Relaxed structures from a DFT study of a Si vacancy near the interface of SiO2 on the polar faces of 4H-SiC

They can include metastable forms and reference structures, such as a clean host or a free molecule. Learned potentials proposed many of the starting structures, and made any amorphous part.

A periodic cell (C182H16O126Si239, charge +1, net moment 1 μB), relaxed in HSE06:
563
Lattice="10.6704 11.089 0 -11.524 11.089 0 -0.8096 0.6209 25.9901" pbc="T T T"
C 4.058 4.632 0.517
C 3.632 15.718 0.517
C 3.168 7.622 0.646
C 2.74 18.711 0.636
C 0.971 5.298 0.741
C -4.943 6.86 0.715
C 6.154 6.861 0.719
C -2.823 9.029 0.713
C 8.272 9.03 0.716
C -3.559 12.132 0.744
C -6.591 12.722 0.663
C 4.509 12.718 0.667
C 0.543 16.386 0.734
C 1.887 2.379 0.779
C -1.081 3.048 0.811
C -1.911 6.066 0.821
C 0.186 8.287 0.826
C -5.791 9.815 0.793
C 5.306 9.814 0.802
C -8.78 10.559 0.774
C 2.32 10.557 0.781
C -0.671 11.199 0.783
C 10.424 11.201 0.783
C 7.538 12.133 0.752
C 1.462 13.465 0.778
C -1.508 14.137 0.804
C -4.492 14.976 0.791
C 6.606 14.975 0.795
C -2.339 17.154 0.816
C -0.245 19.377 0.818
Si 2.752 5.85 1.186
Si -7.897 13.985 1.246
Si 3.202 13.982 1.248
Si 2.325 16.938 1.18
Si -6.222 8.083 1.339
Si 4.875 8.083 1.348
Si -4.062 10.323 1.281
Si 7.034 10.324 1.288
Si -5.789 16.215 1.303
Si 5.309 16.215 1.303
Si 0.608 3.577 1.403
Si -2.359 4.317 1.404
Si -3.244 7.319 1.357
Si 1.898 8.816 1.364
Si -1.115 9.497 1.39
Si -7.063 11.041 1.371
Si 4.035 11.039 1.381
Si -10.065 11.749 1.394
Si 1.034 11.746 1.399
Si -4.927 13.261 1.36
Si 6.17 13.261 1.367
Si 0.182 14.665 1.396
Si -2.785 15.405 1.397
Si -0.652 17.671 1.444
Si -3.67 18.409 1.358
Si 1.468 19.906 1.352
Si -1.544 20.588 1.389
Si -0.225 6.582 1.453
Si -1.889 12.45 1.509
Si 9.207 12.451 1.516
C 2.753 5.841 3.141
C 2.325 16.928 3.132
C -3.22 7.316 3.241
C -6.22 8.07 3.224
C 4.879 8.068 3.235
C -4.061 10.309 3.199
C 7.033 10.308 3.209
C -7.062 11.034 3.25
C -4.929 13.236 3.245
C -7.904 13.986 3.176
C 3.196 13.981 3.176
C -5.796 16.197 3.206
C 5.301 16.197 3.204
C -3.647 18.405 3.243
C 1.478 19.892 3.24
C 0.621 3.607 3.281
C -2.361 4.354 3.276
C -0.218 6.569 3.306
C 1.911 8.802 3.254
C -1.094 9.517 3.272
C 4.037 11.029 3.263
C -10.056 11.755 3.274
C 1.045 11.751 3.279
C -1.919 12.472 3.343
C 6.168 13.235 3.253
C 0.196 14.693 3.273
C -2.786 15.442 3.27
C -0.646 17.658 3.298
C -1.526 20.609 3.272
C 9.175 12.473 3.351
Si 2.342 4.126 3.834
Si 4.449 6.338 3.833
Si -4.505 8.568 3.838
Si 6.592 8.568 3.844
Si -6.213 14.472 3.845
Si 1.918 15.21 3.827
Si 4.022 17.427 3.826
Si 0.21 1.894 3.932
Si -0.652 4.842 3.902
Si -3.66 5.592 3.86
Si 1.499 7.07 3.866
Si -1.515 7.801 3.896
Si -7.49 9.304 3.868
Si 3.612 9.3 3.887
Si 0.622 10.021 3.895
Si -2.37 10.745 3.905
Si 8.723 10.747 3.912
Si -5.352 11.512 3.863
Si 5.744 11.514 3.876
Si -8.339 12.266 3.862
Si 2.761 12.262 3.872
Si -0.214 12.98 3.928
Si -3.223 13.716 3.89
Si 7.871 13.72 3.9
Si 4.883 14.473 3.851
Si -1.075 15.928 3.891
Si -4.084 16.678 3.852
Si 1.074 18.158 3.852
Si -1.941 18.89 3.89
Si 0.192 21.113 3.885
C 4.459 6.338 5.744
C -4.507 8.562 5.737
C -6.209 14.464 5.748
C 1.921 15.209 5.738
C -4.077 16.677 5.745
C 4.028 17.43 5.73
C 1.072 18.16 5.747
C 0.199 1.897 5.806
C 2.346 4.131 5.75
C -0.655 4.849 5.78
C -3.656 5.594 5.751
C 1.497 7.073 5.763
C -1.512 7.804 5.778
C 6.593 8.558 5.75
C -7.49 9.302 5.762
C 3.62 9.29 5.793
C 0.629 10.022 5.792
C -2.371 10.748 5.784
C 8.716 10.75 5.796
C -5.354 11.499 5.754
C 5.741 11.501 5.769
C -8.341 12.261 5.764
C 2.763 12.252 5.777
C -0.222 12.981 5.801
C -3.225 13.713 5.769
C 7.868 13.719 5.779
C 4.886 14.467 5.751
C -1.075 15.933 5.769
C -1.936 18.892 5.775
C 0.193 21.117 5.78
Si -5.787 16.193 6.347
Si -3.655 18.406 6.349
Si 0.639 3.631 6.387
Si -2.371 4.36 6.377
Si 2.765 5.852 6.4
Si -0.216 6.577 6.377
Si -3.233 7.325 6.364
Si 4.901 8.049 6.391
Si -6.212 8.064 6.369
Si 1.916 8.791 6.414
Si -1.083 9.526 6.405
Si -4.081 10.271 6.394
Si 7.005 10.273 6.413
Si -7.061 11.023 6.388
Si 4.043 11.017 6.415
Si -10.044 11.757 6.405
Si 1.058 11.752 6.412
Si -1.942 12.476 6.383
Si 9.148 12.484 6.391
Si -4.936 13.216 6.368
Si 6.157 13.225 6.383
Si -7.912 13.98 6.386
Si 3.189 13.976 6.393
Si 0.22 14.712 6.378
Si -2.787 15.438 6.358
Si 5.303 16.198 6.362
Si 2.34 16.929 6.381
Si -0.634 17.662 6.361
Si 1.482 19.885 6.387
Si -1.514 20.619 6.398
C -3.235 7.332 8.239
C -4.941 13.201 8.249
C -2.781 15.434 8.234
C -5.784 16.178 8.245
C 5.299 16.2 8.245
C -0.626 17.668 8.236
C -3.64 18.408 8.238
C 0.645 3.637 8.266
C -2.368 4.358 8.254
C 2.771 5.865 8.311
C -0.209 6.585 8.252
C 4.925 8.027 8.323
C -6.212 8.064 8.264
C -9.192 8.798 8.277
C 1.928 8.792 8.311
C -1.08 9.532 8.289
C -4.082 10.275 8.286
C 6.991 10.268 8.316
C -7.064 11.022 8.285
C 4.041 11.002 8.318
C -10.049 11.762 8.294
C 1.053 11.759 8.3
C -1.945 12.473 8.255
C 9.141 12.479 8.263
C 6.15 13.213 8.264
C -7.91 13.978 8.284
C 3.189 13.969 8.291
C 0.224 14.715 8.256
C 2.337 16.929 8.279
C -1.517 20.623 8.282
Si -1.933 6.116 8.826
Si -1.472 14.182 8.839
Si -4.511 14.919 8.806
Si 6.563 14.945 8.837
Si -2.334 17.183 8.796
Si -1.06 3.108 8.851
Si 1.058 5.358 8.917
Si -4.934 6.831 8.888
Si -7.909 7.566 8.913
Si 0.206 8.3 8.91
Si -2.798 9.042 8.903
Si -5.79 9.783 8.918
Si -8.768 10.524 8.911
Si 2.327 10.528 8.933
Si -11.768 11.268 8.903
Si -0.663 11.263 8.911
Si -3.646 11.997 8.909
Si 7.435 12.003 8.919
Si -6.642 12.74 8.931
Si 4.456 12.734 8.949
Si -9.617 13.496 8.92
Si 1.486 13.489 8.928
Si -7.492 15.7 8.903
Si 3.609 15.695 8.919
Si 0.635 16.431 8.905
Si -5.309 17.87 8.869
Si -0.228 19.389 8.892
Si -3.232 20.136 8.887
Si 3.23 7.588 8.983
Si 5.288 9.743 8.987
C -4.515 14.922 10.649
C -2.352 17.184 10.637
C -1.048 3.094 10.711
C -1.932 6.123 10.673
C -1.462 14.172 10.7
C 6.551 14.934 10.687
C 1.083 5.38 10.821
C -4.936 6.833 10.783
C -7.912 7.573 10.818
C 0.2 8.3 10.797
C -2.804 9.047 10.796
C -5.795 9.79 10.821
C -8.779 10.531 10.797
C 2.306 10.546 10.818
C -0.676 11.277 10.801
C -3.649 12.012 10.818
C 7.413 11.98 10.823
C -9.614 13.516 10.823
C 1.477 13.506 10.832
C -7.459 15.747 10.8
C 3.607 15.7 10.825
C 0.622 16.433 10.813
C -0.246 19.385 10.781
C -3.28 20.102 10.773
C -1.115 22.359 10.792
C 3.34 7.687 10.929
C 5.196 9.634 10.929
C 4.446 12.735 10.873
C -6.648 12.751 10.858
Si -2.371 4.358 11.092
Si -2.771 15.422 11.074
Si -5.714 16.145 11.325
Si -3.618 18.347 11.322
Si -5.33 5.096 11.388
Si -0.257 6.572 11.4
Si -3.219 7.301 11.387
Si -9.209 8.806 11.413
Si 1.89 8.834 11.443
Si -1.088 9.548 11.398
Si 6.953 10.239 11.442
Si -4.083 10.28 11.436
Si -10.062 11.772 11.399
Si 1.028 11.78 11.417
Si -4.922 13.244 11.44
Si -0.679 17.652 11.385
Si -1.529 20.624 11.383
Si -1.534 1.418 11.452
Si 0.608 3.642 11.455
Si 2.805 5.909 11.465
Si -6.203 8.065 11.461
Si -7.084 11.004 11.473
Si 3.987 11.005 11.506
Si -1.942 12.513 11.453
Si 6.165 13.252 11.455
Si -7.92 14.007 11.492
Si 3.167 13.995 11.505
Si 0.177 14.714 11.456
Si 2.334 16.938 11.453
C 4.574 8.376 11.628
C -2.37 4.345 12.814
C -2.793 15.432 12.793
C 4.83 8.127 13.179
C -5.709 16.225 13.178
C -3.686 18.354 13.189
C -1.534 20.651 13.246
C -5.292 5.091 13.265
C 2.769 5.877 13.349
C -0.298 6.541 13.296
C -3.208 7.277 13.279
C -9.237 8.807 13.285
C 1.841 8.822 13.305
C -1.1 9.57 13.265
C -4.093 10.292 13.321
C 6.992 10.296 13.304
C -10.064 11.778 13.251
C 1.027 11.785 13.272
C -0.738 17.63 13.276
C -1.533 1.455 13.424
C 0.553 3.638 13.4
C -6.192 8.066 13.399
C -7.092 10.994 13.392
C 3.991 11.012 13.414
C -1.959 12.553 13.428
C -4.918 13.29 13.362
C 6.18 13.277 13.384
C -7.952 14.034 13.444
C 0.121 14.729 13.407
C 2.34 16.962 13.355
C 3.14 14.028 13.466
Si -0.917 4.802 13.842
Si -3.471 5.444 13.79
Si 4.532 6.362 13.812
Si -1.517 7.824 13.845
Si 6.595 8.547 13.847
Si -1.346 15.893 13.831
Si -3.899 16.533 13.752
Si -1.969 18.908 13.791
Si -2.756 2.89 13.873
Si -6.555 6.31 13.918
Si 1.4 7.091 13.894
Si -10.499 10.056 13.871
Si 0.588 10.068 13.896
Si -2.388 10.784 13.929
Si 8.699 10.777 13.913
Si -8.377 12.25 13.948
Si -3.184 13.982 13.861
Si -6.189 14.54 13.911
Si 0.972 18.174 13.888
Si 0.207 1.883 13.982
Si 2.23 4.216 14.032
Si -4.447 8.536 13.956
Si -7.556 9.226 14.028
Si 3.515 9.255 14.013
Si -5.37 11.533 13.953
Si 5.719 11.535 13.969
Si 2.708 12.262 13.974
Si -0.222 12.978 13.997
Si 4.908 14.518 13.963
Si 1.804 15.302 14.044
C -2.389 4.414 15.13
C -2.834 15.522 15.109
H 1.248 7.151 15.339
H 0.795 18.244 15.333
O 4.838 6.276 15.437
O -2.103 18.991 15.413
O -6.314 6.177 15.544
O -1.571 7.954 15.473
O 6.889 8.538 15.485
O -10.455 10.229 15.513
O 0.648 10.237 15.538
O 8.669 10.481 15.533
O -6.001 14.83 15.518
O 0.408 1.67 15.638
O 1.963 4.514 15.641
O -4.118 8.569 15.583
O -7.788 8.955 15.643
O 3.346 8.952 15.628
O -2.38 10.521 15.556
O 5.632 11.534 15.583
O -5.467 11.559 15.564
O -8.593 12.134 15.573
O 2.498 12.143 15.601
O 5.074 14.734 15.59
O -0.025 12.768 15.655
O 1.543 15.593 15.655
Si -2.624 9.01 16.125
Si -3.147 20.058 16.067
H -2.406 4.455 16.215
Si -10.015 11.647 16.205
Si 1.075 11.657 16.23
H -2.865 15.574 16.193
Si -6.331 16.124 16.441
Si 4.745 16.021 16.517
H -0.716 1.785 17.089
Si 2.388 5.182 17.066
O 2.417 6.796 17.055
Si -8.037 8.265 17.108
Si 3.072 8.28 17.097
Si -5.314 11.84 17.133
Si 5.78 11.838 17.15
H -1.149 12.874 17.092
Si 1.956 16.245 17.091
O 1.997 17.86 17.073
O -4.096 12.877 17.323
O 7.008 12.865 17.33
O -7.633 15.754 17.315
O 3.435 15.68 17.394
O -4.843 5.297 17.65
O -5.256 16.462 17.591
O -2.875 19.993 17.627
O -2.36 8.95 17.69
O -6.661 12.528 17.722
O 4.444 12.547 17.743
O -6.584 8.207 17.796
O 4.523 8.193 17.787
O -5.025 10.404 17.83
O -9.887 11.513 17.802
O 1.191 11.52 17.828
O -1.096 1.552 17.944
O 6.053 10.402 17.861
O -1.532 12.64 17.946
O 2.089 9.145 18.044
O -9.035 9.119 18.052
O 1.525 4.633 18.313
O 1.068 15.704 18.327
Si -2.939 13.257 18.385
Si 8.165 13.253 18.388
O -2.398 3.786 18.505
O -2.829 14.88 18.494
Si -5.529 9.086 18.63
O -2.167 6.485 18.704
Si 5.552 9.076 18.651
O -2.594 17.575 18.702
Si -2.724 7.991 18.934
Si -9.624 10.348 18.927
Si 1.462 10.343 18.939
Si -3.172 19.074 18.917
O -4.335 8.081 19.038
Si -6.976 13.328 19.1
Si 4.108 13.317 19.134
O -4.779 19.164 19.077
Si -5.235 5.048 19.245
O -8.53 13.738 19.231
Si -5.663 16.161 19.179
O 2.548 13.712 19.259
O -6.033 14.598 19.29
O 5.042 14.583 19.393
Si -2.417 5.078 19.483
Si -2.852 16.168 19.476
Si 1.89 3.745 19.633
Si 1.447 14.817 19.645
H -6.285 5.942 19.723
O 0.059 10.01 19.652
H -6.73 17.03 19.664
O -0.356 21.142 19.656
O -3.366 12.566 19.783
O 7.739 12.558 19.784
O -6.228 9.609 19.973
O 4.821 9.573 19.984
O -3.892 5.233 20.129
O -8.581 10.701 20.134
O -4.338 16.334 20.094
O 0.534 3.039 20.162
O 2.486 10.687 20.166
O 0.088 14.118 20.176
O -2.476 19.712 20.208
O -2.063 8.594 20.262
O -6.569 12.306 20.274
O 4.513 12.272 20.286
O -1.323 4.857 20.642
O -1.774 15.941 20.648
Si -7.037 10.814 20.653
Si 4.036 10.788 20.674
Si -1.017 9.687 20.814
Si -1.439 20.789 20.801
O 2.444 4.676 20.866
O 2.005 15.751 20.875
Si -0.509 3.608 21.277
O -1.859 10.979 21.3
O 9.237 10.978 21.312
Si -2.854 12.259 21.279
Si 8.247 12.261 21.282
Si -0.953 14.697 21.287
O -1.537 2.46 21.726
O -1.979 13.548 21.736
O 1.06 6.707 21.766
O 0.63 17.79 21.763
O -0.251 9.013 22.073
O -0.682 20.094 22.053
Si 1.662 5.255 22.171
O -6.586 10.72 22.205
O 4.516 10.699 22.219
O -4.173 12.036 22.211
O 6.925 12.04 22.213
Si 1.226 16.338 22.175
O 0.422 4.223 22.473
O -0.021 15.316 22.48
Si 0.196 7.638 22.767
Si -0.234 18.726 22.759
Si -5.472 11.538 23.067
Si 5.626 11.537 23.068
O -1.116 6.786 23.228
O -1.548 17.879 23.224
O 2.538 5.499 23.509
O 2.104 16.583 23.514
O -6.292 12.66 23.861
O 4.802 12.661 23.855
O 0.717 19.02 24.043
O -2.262 4.461 24.138
O 1.145 7.925 24.054
O -2.689 15.55 24.131
O -7.408 14.789 24.245
O 3.687 14.786 24.248
O -1.339 2.032 24.341
O -6.026 5.991 24.33
O -7.163 8.184 24.287
O -4.42 8.242 24.309
O 3.932 8.182 24.294
O -4.934 10.642 24.286
O 6.166 10.651 24.294
O -1.759 13.12 24.342
O -6.448 17.082 24.333
O -4.849 19.336 24.311
O -8.712 10.12 24.355
O 2.386 10.117 24.361
O -2.387 10.379 24.361
O -11.097 11.248 24.356
O 0.002 11.244 24.361
O -8.896 12.672 24.387
O 2.202 12.669 24.393
O -2.813 21.467 24.364
Si -1.499 5.875 24.498
Si -1.928 16.965 24.492
Si -7.846 16.264 24.617
Si 3.248 16.261 24.618
Si -5.782 7.513 24.838
Si 5.316 7.515 24.842
Si -8.659 8.564 24.775
Si 2.438 8.562 24.784
Si -3.784 9.673 24.846
Si -7.444 13.294 24.767
Si 3.655 13.291 24.77
Si 7.312 9.677 24.85
Si -9.597 11.323 24.922
Si 1.501 11.32 24.929
Si -1.463 11.628 24.91
Si 9.632 11.629 24.909
Si -2.296 3.12 25.076
Si -2.721 14.209 25.07
O -0.093 5.662 25.321
O -0.522 16.754 25.314
O -2.531 6.767 25.381
O -4.069 13.228 25.36
O 7.026 13.227 25.368
O -2.964 17.853 25.376
H 0.994 3.01 25.675
H -0.637 8.862 25.721
H -6.63 10.448 25.69
H 4.466 10.446 25.699
H 0.572 14.09 25.674
H -5.273 15.586 25.687
H 5.827 15.581 25.691
H -1.076 19.955 25.714
